Relaxed structures from a DFT study of these cases:
- an O vacancy near the interface of amorphous HfO2 on amorphous In3GaZn2O8
- an O vacancy with added N near the interface of amorphous HfO2 on amorphous In3GaZn2O8

They can include metastable forms and reference structures, such as a clean host or a free molecule. Learned potentials proposed many of the starting structures, and made any amorphous part.

A periodic cell (Ga10Hf40In30NO159Zn20, charge +3), relaxed in HSE06:
260
Lattice="11 0 0 0 11 0 0 0 26.6804" pbc="T T T"
In 1.76 9.247 0.304
O 4.404 5.764 0.359
O 5.126 10.987 0.52
O 3.52 8.278 0.745
Ga 0.859 4.083 0.753
O 10.546 5.403 0.924
In 9.667 1.825 0.963
Zn 5.146 1.863 1.083
O 0.446 7.79 1.135
O 7.065 5.296 1.441
Zn 6.949 7.387 1.442
O 7.486 9.677 1.492
O 8.901 7.368 1.58
In 9.667 9.413 1.823
O 0.639 2.591 1.903
O 0.756 10.207 1.939
In 1.934 0.94 1.971
O 1.98 5.059 1.974
In 4.895 9.51 1.985
In 3.712 6.512 2.134
Zn 7.27 0.391 2.349
In 8.942 5.286 2.345
O 3.615 2.145 2.386
Ga 0.785 6.464 2.411
O 9.29 0.426 2.509
O 6.473 2.263 2.53
Zn 5.988 4.122 2.484
O 9.214 3.22 2.747
O 5.432 7.621 2.784
O 3.17 10.406 2.951
Zn 3.066 3.792 3.241
O 2.173 7.34 3.3
O 4.639 5.025 3.479
O 5.829 10.685 3.58
O 10.555 5.961 3.669
Zn 4.303 0.876 3.795
In 1.611 9.239 3.75
Zn 7.859 2.397 3.932
O 10.334 9.115 3.915
In 0.034 3.375 3.958
O 7.961 5.662 4.212
O 0.725 1.303 4.303
In 10.032 0.125 4.563
In 5.836 6.602 4.661
In 9.318 7.401 4.691
O 1.894 3.898 4.754
O 7.355 8.097 4.925
O 8.092 0.66 4.965
In 6.701 9.937 5.346
O 3.57 1.38 5.449
O 7.16 3.079 5.616
O 9.852 3.665 5.626
Ga 8.162 4.66 5.789
O 3.919 6.903 5.755
O 1.93 9.203 5.81
In 2.655 5.254 6.114
In 1.623 1.346 6.225
O 6.384 5.472 6.296
O 4.81 9.71 6.389
O 10.788 0.116 6.587
Zn 5.549 3.566 6.614
O 10.007 8.011 6.55
Ga 3.442 8.455 6.589
Ga 4.33 0.448 6.84
In 7.695 1.453 6.943
Zn 0.404 9.264 7.007
O 7.478 10.398 7.23
O 3.87 4.092 7.268
O 1.02 5.564 7.308
O 5.638 1.593 7.393
O 8.887 5.394 7.37
In 10.599 4.025 7.629
O 2.786 0.381 7.809
Ga 9.283 7.097 7.911
O 0.917 2.357 7.967
O 9.152 2.315 8.074
Zn 6.657 6.017 8.095
O 2.96 8.142 8.422
In 10.439 0.682 8.608
O 6.516 4.065 8.692
O 7.677 7.585 8.701
Zn 1.474 6.642 8.835
In 7.026 9.603 9.043
O 0.575 9.765 8.979
In 4.519 4.417 9.233
O 10.54 7.117 9.313
Zn 5.459 1.394 9.392
In 2.762 10.063 9.418
Zn 2.12 2.225 9.472
O 5.037 10.467 9.567
In 8.164 3.364 9.743
O 10.057 4.344 9.748
O 5.436 6.416 9.679
O 9.012 10.115 9.711
O 7.304 1.403 9.837
O 2.843 5.454 9.771
O 4.043 2.542 9.954
Ga 10.328 8.843 10.155
In 3.765 7.317 10.457
O 10.42 1.248 10.605
O 2.345 0.625 10.718
Ga 9.785 5.871 10.808
In 6.929 7.025 11.09
O 1.676 7.16 11.073
O 6.62 9.076 11.104
O 7.953 5.226 11.183
In 8.503 0.588 11.26
O 1.589 3.096 11.293
O 9.094 7.611 11.263
O 3.486 9.169 11.355
Ga 5.125 10.14 11.524
Zn 0.768 0.226 11.685
In 2.007 5.084 11.685
O 8.627 2.688 11.927
O 10.948 9.456 11.851
In 3.551 2.007 11.99
In 10.696 2.908 12.06
O 5.458 0.917 12.266
O 3.811 4.09 12.3
O 10.809 5.213 12.264
O 5.098 6.75 12.426
Zn 7.7 4.076 12.738
In 1.416 8.238 12.783
In 9.097 8.701 13.036
O 8.244 10.674 13.109
O 0.061 1.109 13.261
Ga 4.792 5.161 13.323
O 5.215 9.785 13.498
O 2.831 0.857 13.608
O 2.103 6.25 13.624
O 7.567 7.584 13.826
O 6.342 4.329 13.912
O 10.647 7.646 13.93
Zn 5.704 7.965 13.875
Hf 6.191 0.427 14.245
O 0.391 3.602 14.177
Hf 0.12 5.747 14.318
Zn 3.534 10.155 14.449
Zn 9.514 0.502 14.496
O 2.257 8.709 14.641
Hf 1.352 1.259 14.896
O 9.49 2.497 14.885
O 4.181 5.272 15.094
O 5.199 1.984 15.156
N 10.809 2.837 15.235
O 9.39 5.4 15.288
Hf 3.012 6.916 15.444
O 7.784 0.377 15.539
Zn 7.916 6.694 15.462
O 4.795 7.93 15.622
O 0.12 10.755 15.559
Hf 5.709 3.952 15.879
O 1.242 5.998 16.041
O 5.297 10.625 15.956
O 2.378 2.475 16.182
O 2.656 10.949 16.173
O 7.386 2.921 16.548
Hf 9.29 3.797 16.544
O 6.665 5.575 16.49
Hf 4.18 1.241 16.831
Hf 1.197 9.627 16.837
O 7.604 7.979 16.997
Hf 5.716 8.926 17.157
O 2.425 7.891 17.329
Hf 7.742 1.046 17.401
O 4.474 3.429 17.39
O 10.675 8.198 17.443
O 0.134 4.254 17.651
O 9.371 10.765 17.805
Hf 2.021 3.366 17.912
Hf 0.785 6.513 17.979
O 9.35 2.215 18.109
O 8.698 4.886 18.13
O 5.839 1.267 18.225
Hf 7.03 6.063 18.412
O 5.264 7.433 18.439
Hf 8.922 8.846 18.391
O 7.092 10.053 18.432
O 4.392 9.914 18.474
O 1.203 10.641 18.529
O 3.281 1.846 18.664
O 2.226 5.192 18.831
O 0.87 2.175 19.102
Hf 10.458 0.617 19.288
O 5.969 4.772 19.324
Hf 5.181 2.985 19.466
Hf 10.083 3.777 19.484
O 8.291 7.263 19.545
Hf 3.632 8.181 19.485
O 10.687 5.907 19.63
O 1.505 7.684 19.748
O 10.013 9.475 20.014
Hf 5.843 10.706 20.016
Hf 2.459 0.703 20.149
O 6.828 2.391 20.416
O 4.482 1.058 20.712
O 9.785 2.015 20.679
O 8.656 4.564 20.68
Hf 1.554 5.771 20.806
O 3.624 6.595 20.758
O 2.663 9.735 20.764
O 5.024 9.054 20.889
O 0.581 0.224 21.041
O 0.479 4.002 21.077
O 4.306 3.698 21.177
Hf 9.284 6.386 21.212
Hf 0.665 9.095 21.25
O 7.309 10.6 21.314
O 2.268 1.946 21.752
Hf 7.486 3.447 21.941
O 0.134 6.999 21.932
Hf 0.262 2.15 22.144
O 8.023 7.646 22.13
Hf 4.444 5.501 22.308
O 6.453 5.19 22.399
O 2.285 5.63 22.649
Hf 4.144 2.156 22.688
Hf 3.897 9.137 22.653
Hf 8.195 9.561 22.686
O 10.218 9.411 22.813
O 1.967 8.578 22.852
O 4.211 0.038 23.121
O 8.911 5.409 23.071
O 6.214 2.34 23.197
O 8.928 2.642 23.226
O 4.838 7.387 23.287
O 0.584 0.699 23.739
O 4.077 4.041 23.673
O 0.448 3.267 23.836
Hf 7.291 6.604 23.836
Hf 1.381 6.901 23.922
O 8.64 10.953 24.233
O 7.294 8.673 24.29
O 3.219 1.817 24.57
Hf 9.743 4.241 24.559
Hf 7.55 1.718 24.668
Hf 10.515 10.259 24.729
O 6.157 0.221 24.93
O 10.96 5.923 24.944
O 3.783 9.203 24.86
O 5.778 5.81 25.007
O 2.846 6.333 25.113
Hf 4.154 0.123 25.283
Hf 1.192 1.909 25.285
O 0.617 8.526 25.27
O 8.046 3.535 25.435
O 8.447 6.257 25.491
Hf 3.886 4.343 25.645
Hf 4.537 7.404 25.64
Hf 7.306 9.928 26.114
O 10.886 0.569 26.22
O 10.605 3.131 26.209
O 9.315 9.174 26.224
O 2.186 3.521 26.279
Zn 6.785 4.686 26.322
O 5.311 3.166 26.375
Hf 10.049 7.134 26.394
O 2.423 0.293 26.528
O 7.983 0.99 26.615
O 6.091 8.305 26.591

A periodic cell (Ga10Hf40In30NO159Zn20, charge +3), relaxed in HSE06:
260
Lattice="11 0 0 0 11 0 0 0 26.6804" pbc="T T T"
In 1.758 9.242 0.308
O 4.4 5.762 0.362
O 5.116 10.989 0.529
O 3.517 8.273 0.747
Ga 0.86 4.076 0.76
O 10.542 5.393 0.927
In 9.67 1.82 0.971
Zn 5.133 1.863 1.088
O 0.447 7.781 1.139
O 7.062 5.298 1.449
Zn 6.949 7.389 1.452
O 7.484 9.664 1.495
O 8.902 7.359 1.591
In 9.666 9.402 1.826
O 0.634 2.586 1.91
O 0.75 10.199 1.942
In 1.928 0.934 1.971
O 1.98 5.054 1.976
In 4.888 9.504 1.984
In 3.71 6.508 2.137
Zn 7.266 0.394 2.326
O 3.604 2.144 2.389
In 8.937 5.278 2.352
Ga 0.784 6.456 2.415
O 9.286 0.414 2.506
O 6.465 2.261 2.531
Zn 5.981 4.119 2.479
O 9.208 3.212 2.755
O 5.426 7.618 2.789
O 3.161 10.4 2.952
Zn 3.061 3.79 3.248
O 2.171 7.332 3.305
O 4.638 5.019 3.482
O 5.822 10.686 3.566
O 10.554 5.949 3.671
Zn 4.297 0.873 3.789
In 1.607 9.23 3.754
Zn 7.843 2.397 3.936
O 10.33 9.102 3.921
In 0.024 3.375 3.967
O 7.963 5.648 4.23
O 0.701 1.302 4.309
In 10.015 0.114 4.557
In 5.83 6.587 4.665
In 9.31 7.389 4.689
O 1.885 3.9 4.755
O 7.348 8.086 4.914
O 8.079 0.657 4.954
In 6.687 9.925 5.322
O 3.543 1.357 5.438
O 7.153 3.076 5.625
O 9.853 3.683 5.64
Ga 8.16 4.651 5.814
O 3.911 6.883 5.76
O 1.921 9.179 5.814
In 2.634 5.248 6.125
In 1.603 1.315 6.222
O 6.385 5.471 6.31
O 4.799 9.69 6.375
O 10.776 0.071 6.578
Zn 5.538 3.561 6.624
O 9.995 7.963 6.563
Ga 3.435 8.435 6.595
Ga 4.307 0.423 6.824
In 7.67 1.429 6.935
Zn 0.395 9.22 7.008
O 7.474 10.373 7.199
O 3.858 4.092 7.276
O 1.012 5.545 7.344
O 5.612 1.576 7.361
O 8.865 5.349 7.436
In 10.597 4 7.647
O 2.77 0.36 7.806
Ga 9.257 7.07 7.929
O 0.897 2.326 7.954
O 9.141 2.299 8.048
Zn 6.624 6.01 8.112
O 2.958 8.125 8.427
In 10.406 0.633 8.58
O 6.475 4.04 8.695
O 7.652 7.578 8.715
Zn 1.477 6.636 8.864
In 7.002 9.615 9.02
O 0.569 9.721 8.983
In 4.485 4.421 9.244
O 10.514 7.067 9.335
Zn 5.428 1.381 9.357
Zn 2.106 2.203 9.45
In 2.754 10.039 9.421
O 5.014 10.453 9.544
O 7.291 1.301 9.729
In 8.124 3.311 9.696
O 5.418 6.414 9.694
O 9.011 10.07 9.67
O 10.052 4.254 9.823
O 2.828 5.456 9.81
O 4.033 2.531 9.938
Ga 10.322 8.814 10.168
In 3.758 7.317 10.51
O 10.374 1.21 10.563
O 2.334 0.61 10.709
Ga 9.776 5.864 10.813
O 7.94 5.242 11.136
In 6.932 7.058 11.068
O 1.679 7.194 11.078
O 6.62 9.114 11.109
In 8.456 0.524 11.214
O 1.573 3.086 11.238
O 9.077 7.614 11.276
O 3.509 9.189 11.38
Ga 5.12 10.167 11.515
Zn 0.744 0.216 11.653
In 1.984 5.071 11.722
O 8.499 2.629 11.846
In 10.608 2.942 11.864
O 10.926 9.448 11.869
In 3.531 2.026 11.96
O 5.451 0.931 12.249
O 10.848 5.265 12.239
O 3.814 4.106 12.294
O 5.099 6.791 12.432
Zn 7.604 4.054 12.62
In 1.35 8.19 12.827
In 9.108 8.682 13.065
O 8.246 10.658 13.079
O 0.038 1.147 13.184
Ga 4.778 5.2 13.315
O 2.788 0.913 13.597
O 2.132 6.288 13.643
O 5.201 9.852 13.571
O 6.341 4.358 13.875
O 7.544 7.615 13.851
Zn 5.69 8.015 13.884
O 10.629 7.568 13.95
N 10.59 3.523 14.086
O 1.026 3.608 14.145
Hf 6.266 0.464 14.226
Zn 9.62 0.594 14.426
Hf 0.135 5.63 14.361
Zn 3.461 10.204 14.373
O 2.205 8.744 14.682
Hf 1.338 1.496 14.789
O 5.195 1.989 15.12
O 4.221 5.319 15.104
O 10.251 2.641 15.159
O 7.969 0.555 15.406
O 9.446 5.534 15.508
Zn 7.937 6.745 15.477
Hf 3.011 6.946 15.455
O 0.253 10.925 15.546
O 4.787 8.002 15.641
Hf 5.713 3.96 15.839
O 1.294 5.983 16.085
O 5.642 10.736 16.086
O 2.401 2.447 16.235
O 2.86 10.899 16.182
O 7.423 2.895 16.431
O 6.746 5.523 16.51
Hf 9.182 3.882 16.626
Hf 1.282 9.712 16.771
Hf 4.26 1.248 16.861
O 7.598 7.989 17.013
Hf 5.737 8.954 17.174
Hf 7.752 0.982 17.344
O 4.559 3.418 17.382
O 2.46 7.917 17.353
O 10.718 8.246 17.415
O 0.083 4.117 17.589
O 9.402 10.741 17.741
Hf 1.99 3.354 17.93
Hf 0.816 6.592 17.974
O 9.269 2.176 18.143
O 8.664 4.836 18.241
O 5.897 1.298 18.282
Hf 6.994 6.095 18.435
Hf 8.959 8.84 18.376
O 5.284 7.438 18.461
O 4.431 9.939 18.489
O 7.142 10.056 18.47
O 1.239 10.674 18.501
O 3.308 1.877 18.682
O 2.2 5.177 18.823
O 0.865 2.162 19.128
Hf 10.46 0.591 19.274
O 5.961 4.805 19.37
Hf 5.195 3.001 19.49
Hf 10.09 3.732 19.506
O 8.316 7.25 19.536
Hf 3.643 8.198 19.494
O 10.703 5.887 19.595
O 1.509 7.693 19.751
O 10.027 9.491 19.994
Hf 5.875 10.73 20.036
Hf 2.473 0.707 20.144
O 6.814 2.421 20.483
O 4.491 1.062 20.727
O 9.8 1.981 20.688
O 8.7 4.53 20.734
O 3.621 6.599 20.747
Hf 1.552 5.759 20.793
O 2.675 9.735 20.764
O 5.039 9.067 20.9
O 0.596 0.208 21.031
O 0.489 3.99 21.084
O 4.283 3.704 21.188
Hf 9.293 6.371 21.207
Hf 0.676 9.097 21.256
O 7.324 10.618 21.348
O 2.272 1.933 21.759
O 0.132 6.992 21.917
Hf 7.487 3.466 21.991
Hf 0.273 2.13 22.15
O 8.039 7.637 22.13
Hf 4.435 5.505 22.307
O 6.446 5.203 22.409
O 2.282 5.632 22.642
Hf 4.148 2.159 22.697
Hf 3.903 9.142 22.657
Hf 8.202 9.552 22.697
O 1.969 8.575 22.85
O 10.225 9.41 22.812
O 4.217 0.04 23.132
O 8.903 5.399 23.089
O 6.21 2.348 23.239
O 8.931 2.628 23.253
O 4.828 7.388 23.291
O 0.593 0.686 23.743
O 4.074 4.047 23.679
O 0.453 3.256 23.84
Hf 7.296 6.599 23.844
Hf 1.382 6.896 23.922
O 7.296 8.662 24.295
O 8.643 10.938 24.251
O 3.223 1.819 24.579
Hf 9.748 4.227 24.569
Hf 7.552 1.71 24.687
Hf 10.521 10.252 24.735
O 6.161 0.207 24.942
O 10.96 5.918 24.943
O 3.78 9.202 24.865
O 5.78 5.812 25.014
O 2.843 6.328 25.113
Hf 4.156 0.121 25.29
Hf 1.196 1.902 25.291
O 0.62 8.519 25.271
O 8.052 3.527 25.455
O 8.445 6.254 25.506
Hf 3.885 4.339 25.649
Hf 4.535 7.401 25.641
Hf 7.312 9.914 26.117
O 10.885 0.563 26.223
O 10.61 3.122 26.215
O 9.32 9.162 26.231
O 2.187 3.515 26.287
Zn 6.789 4.689 26.328
O 5.313 3.167 26.384
Hf 10.05 7.123 26.399
O 2.419 0.289 26.53
O 7.98 0.98 26.634
O 6.086 8.303 26.596

A periodic cell (Ga10Hf40In30NO159Zn20, charge +2, net moment 1 μB), relaxed in HSE06:
260
Lattice="11 0 0 0 11 0 0 0 26.6804" pbc="T T T"
O 4.348 5.777 0.342
In 1.716 9.254 0.294
O 5.067 0.003 0.528
O 3.474 8.285 0.732
Ga 0.827 4.081 0.753
O 10.505 5.396 0.919
In 9.634 1.827 0.961
Zn 5.077 1.87 1.094
O 0.401 7.79 1.129
O 7.023 5.303 1.436
Zn 6.907 7.397 1.44
O 7.441 9.668 1.484
O 8.86 7.356 1.593
In 9.628 9.394 1.81
O 0.592 2.597 1.907
O 0.712 10.206 1.934
In 1.884 0.944 1.983
O 1.938 5.056 1.978
In 4.847 9.511 1.977
In 3.665 6.515 2.122
Zn 7.225 0.397 2.328
In 8.893 5.267 2.346
O 3.561 2.152 2.413
Zn 5.937 4.116 2.448
Ga 0.736 6.459 2.404
O 9.247 0.407 2.482
O 6.427 2.263 2.528
O 9.164 3.206 2.764
O 5.38 7.62 2.774
O 3.12 10.405 2.951
Zn 3.023 3.807 3.272
O 2.124 7.342 3.28
O 4.605 5.024 3.455
O 5.778 10.687 3.564
O 10.508 5.939 3.661
In 1.564 9.232 3.745
Zn 4.25 0.868 3.809
O 10.283 9.091 3.907
Zn 7.777 2.42 3.959
In 10.996 3.386 3.978
O 7.907 5.62 4.235
O 0.669 1.301 4.28
In 9.964 0.119 4.513
In 5.777 6.56 4.658
In 9.245 7.377 4.669
O 1.858 3.928 4.786
O 8.027 0.655 4.933
O 7.284 8.071 4.885
In 6.64 9.911 5.323
O 3.483 1.335 5.462
O 9.812 3.671 5.64
O 7.087 3.069 5.669
O 3.86 6.863 5.731
Ga 8.101 4.637 5.834
O 1.888 9.175 5.805
In 1.541 1.248 6.214
In 2.616 5.224 6.213
O 6.323 5.465 6.332
O 4.749 9.688 6.349
O 10.715 0.032 6.512
O 9.908 7.918 6.549
Ga 3.405 8.412 6.589
Ga 4.253 0.402 6.849
Zn 5.51 3.566 6.824
In 7.634 1.399 6.93
Zn 0.323 9.161 6.954
O 7.461 10.336 7.192
O 5.574 1.544 7.369
O 8.807 5.313 7.44
O 3.832 4.187 7.479
O 1.028 5.503 7.467
In 10.56 3.976 7.651
O 2.737 0.349 7.867
O 0.854 2.284 7.913
Ga 9.16 7.046 7.935
O 9.083 2.276 8.063
Zn 6.477 6.01 8.133
O 2.988 8.071 8.406
In 10.337 0.55 8.526
O 7.562 7.548 8.748
O 6.374 4.027 8.784
O 0.547 9.724 8.864
Zn 1.428 6.65 8.984
In 7.055 9.652 9.074
Zn 2.149 2.007 9.343
O 10.416 6.985 9.288
Zn 5.425 1.285 9.361
In 2.665 9.906 9.448
In 4.368 4.438 9.497
O 4.977 10.357 9.58
O 7.289 1.107 9.677
In 8.027 3.279 9.721
O 5.351 6.375 9.749
O 9.095 9.986 9.696
O 10.007 4.22 9.784
O 4.029 2.447 9.882
O 2.72 5.612 10.207
Ga 10.54 8.748 10.232
O 10.446 1.178 10.47
In 3.766 7.347 10.644
O 2.355 0.485 10.735
O 1.351 7.903 10.726
Ga 9.777 5.868 10.797
In 6.993 7.026 11.029
In 8.551 0.486 11.195
O 1.67 2.978 11.159
O 6.662 9.083 11.157
O 8 5.225 11.254
O 9.149 7.624 11.296
In 10.625 3.017 11.53
Ga 5.158 10.127 11.534
O 3.559 9.138 11.561
Zn 0.752 0.321 11.73
O 8.505 2.594 11.694
In 3.6 1.938 11.9
O 10.821 9.637 12.036
O 4.068 4.045 12.149
In 2.083 4.801 12.07
O 10.913 5.209 12.148
O 5.465 0.893 12.222
O 5.229 6.797 12.443
In 1.312 8.265 12.771
Zn 8.052 4.028 12.914
O 10.894 1.469 13.085
In 9.112 8.716 13.053
O 8.214 10.705 13.076
Ga 4.99 5.156 13.235
O 2.229 6.454 13.47
O 2.702 1.017 13.575
O 5.206 9.899 13.668
O 6.439 4.227 13.852
O 10.644 7.486 13.865
Zn 5.735 8.049 13.898
O 1.366 3.871 13.953
O 7.598 7.702 13.959
Hf 6.325 0.486 14.209
N 9.679 3.903 14.156
Zn 3.395 10.316 14.338
Zn 9.672 0.642 14.392
Hf 0.141 5.571 14.353
Hf 1.278 1.967 14.568
O 2.151 8.814 14.674
O 4.315 5.376 14.995
O 5.163 1.984 15.087
O 10.02 2.922 15.051
O 8.042 0.615 15.363
Hf 3.046 7.005 15.377
O 0.362 0.185 15.456
Zn 8.122 6.812 15.508
O 4.809 8.031 15.644
Hf 5.719 3.942 15.781
O 9.698 5.746 15.829
O 1.414 5.941 16.011
O 2.352 2.362 16.238
O 5.831 10.824 16.169
O 3.054 10.757 16.267
O 7.337 2.845 16.473
O 7.011 5.387 16.455
Hf 1.29 9.843 16.645
Hf 9.002 3.999 16.688
Hf 4.276 1.258 16.86
O 7.566 7.972 17.039
Hf 5.728 8.995 17.175
Hf 7.719 0.951 17.306
O 4.539 3.439 17.328
O 2.455 7.916 17.31
O 10.721 8.291 17.353
O 0.029 4.092 17.559
O 9.405 10.733 17.682
Hf 1.941 3.359 17.892
Hf 0.799 6.614 17.861
O 9.233 2.18 18.13
O 5.873 1.307 18.32
O 8.604 4.804 18.389
Hf 6.976 6.131 18.396
O 5.266 7.439 18.428
Hf 8.973 8.848 18.351
O 1.232 10.721 18.443
O 4.448 9.941 18.513
O 7.158 10.055 18.5
O 3.298 1.919 18.675
O 2.164 5.184 18.777
O 0.851 2.178 19.127
Hf 10.45 0.6 19.223
O 5.909 4.848 19.309
Hf 3.605 8.202 19.447
Hf 5.172 3.033 19.46
Hf 10.087 3.716 19.498
O 10.693 5.9 19.549
O 8.296 7.249 19.52
O 1.481 7.71 19.706
O 10.009 9.505 19.968
Hf 5.857 10.74 20.035
Hf 2.459 0.719 20.11
O 6.782 2.483 20.486
O 4.469 1.07 20.725
O 9.795 1.966 20.673
Hf 1.523 5.775 20.728
O 3.593 6.611 20.709
O 2.657 9.739 20.729
O 8.751 4.505 20.811
O 5.021 9.069 20.898
O 0.588 0.21 20.994
O 0.492 3.994 21.068
O 4.259 3.719 21.169
Hf 9.275 6.375 21.178
Hf 0.662 9.104 21.22
O 7.295 10.651 21.367
O 2.256 1.932 21.743
O 0.102 7.006 21.887
Hf 7.452 3.494 22
Hf 0.264 2.133 22.122
O 8.019 7.643 22.114
Hf 4.391 5.518 22.278
O 6.408 5.23 22.388
O 2.248 5.652 22.599
Hf 3.878 9.153 22.63
Hf 4.124 2.167 22.677
Hf 8.181 9.557 22.681
O 1.942 8.584 22.824
O 10.204 9.426 22.79
O 4.189 0.05 23.124
O 8.864 5.424 23.111
O 6.177 2.361 23.249
O 8.897 2.632 23.256
O 4.791 7.398 23.28
O 0.575 0.69 23.729
O 4.036 4.06 23.657
O 0.422 3.256 23.825
Hf 7.261 6.614 23.83
Hf 1.345 6.901 23.884
O 8.614 10.939 24.246
O 7.269 8.673 24.28
O 3.198 1.832 24.57
Hf 9.719 4.223 24.551
Hf 7.526 1.714 24.68
Hf 10.496 10.258 24.714
O 6.13 0.212 24.942
O 10.923 5.927 24.925
O 3.743 9.214 24.853
O 5.742 5.817 25.001
O 2.804 6.334 25.082
Hf 4.123 0.129 25.28
Hf 1.168 1.907 25.279
O 0.59 8.526 25.254
O 8.024 3.531 25.455
O 8.392 6.279 25.516
Hf 3.852 4.346 25.629
Hf 4.492 7.41 25.621
Hf 7.284 9.916 26.104
O 10.851 0.57 26.206
O 10.582 3.126 26.206
O 9.291 9.164 26.223
O 2.153 3.526 26.276
Zn 6.761 4.705 26.309
O 5.271 3.186 26.4
Hf 10.013 7.122 26.383
O 2.382 0.304 26.523
O 7.95 0.983 26.626
O 6.048 8.309 26.575
